Relaxed structures from a DFT study of the reaction HBr* → Br* + H* on Si-terminated C54-TiSi2(111) precovered with 8.8 Br per nm²

They can include metastable forms and reference structures, such as a clean host or a free molecule. Learned potentials proposed many of the starting structures, and made any amorphous part.

A slab (Br12Si48Ti24), relaxed in rev-vdW-DF2 with the first 30 atoms held:
84
Lattice="11.8869 0 0 -3.2621 11.4608 0 0 0 25" pbc="T T F"
Si 0.07 2.651 6
Si 6.014 2.651 6
Si 2.945 6.471 6
Si 8.889 6.471 6
Si -0.123 10.292 6
Si 5.82 10.292 6
Si 3.042 1.896 6.934
Si 8.986 1.896 6.934
Si -0.026 5.716 6.934
Si 5.917 5.716 6.934
Si 2.849 9.536 6.934
Si 8.792 9.536 6.934
Ti 5.072 0.384 7.256
Ti 11.016 0.384 7.256
Ti 2.004 4.204 7.256
Ti 7.947 4.204 7.256
Ti -1.065 8.024 7.256
Ti 4.879 8.024 7.256
Ti -0.968 3.448 8.19
Ti 4.975 3.448 8.19
Ti 1.907 7.269 8.19
Ti 7.85 7.269 8.19
Ti -1.162 11.089 8.19
Ti 4.782 11.089 8.19
Si 1.062 1.936 8.512
Si 7.005 1.936 8.512
Si 3.937 5.757 8.512
Si 9.88 5.757 8.512
Si 0.868 9.577 8.512
Si 6.812 9.577 8.512
Si 3.962 1.227 9.434
Si 9.951 1.234 9.414
Si 0.918 5.01 9.422
Si 6.884 5.003 9.4
Si -2.175 8.851 9.443
Si 3.733 8.899 9.451
Si 5.702 7.355 9.648
Si 8.661 11.119 9.647
Si 2.915 3.468 9.688
Si -0.23 7.301 9.655
Si 2.686 11.183 9.713
Si 8.84 3.476 9.759
Si 0.004 2.669 10.524
Si 5.815 10.356 10.492
Si 2.914 6.571 10.596
Si -0.172 10.379 10.612
Si 8.876 6.445 10.68
Si 6.018 2.699 10.803
Ti 4.831 4.985 10.855
Ti 8.036 1.151 11.048
Ti 7.755 8.773 11.121
Ti 2.049 1.234 11.228
Ti -1.029 4.907 11.15
Ti 1.821 8.865 11.265
Si 6.726 6.427 11.709
Ti 10.947 0.406 11.823
Si 0.856 6.51 11.829
Ti 1.876 4.166 11.894
Ti -1.271 8.001 11.936
Ti 4.963 0.373 12.02
Si -2.21 10.371 11.956
Si 4.019 2.814 12.115
Ti 7.782 4.172 12.138
Ti 4.74 7.948 12.071
Si 3.772 10.413 12.115
Si 9.905 2.666 12.226
Si 6.063 10.193 12.845
Si 0.307 2.418 13.019
Si 4.199 5.062 13.261
Si 0.158 9.603 13.298
Si 5.807 3.405 13.708
Br -0.895 6.035 13.71
Br 2.732 7.952 13.665
Br 8.618 8.242 13.715
Br 2.965 0.524 13.77
Si 7.642 5.899 14.21
Br 6.383 0.013 14.264
Br 8.891 2.95 14.378
Br 2.291 4.657 14.511
Br 5.659 7.207 14.737
Br 0.237 1.894 15.3
Br 0.232 9.161 15.558
Br 5.593 2.972 15.955
Br 8.342 5.782 16.361
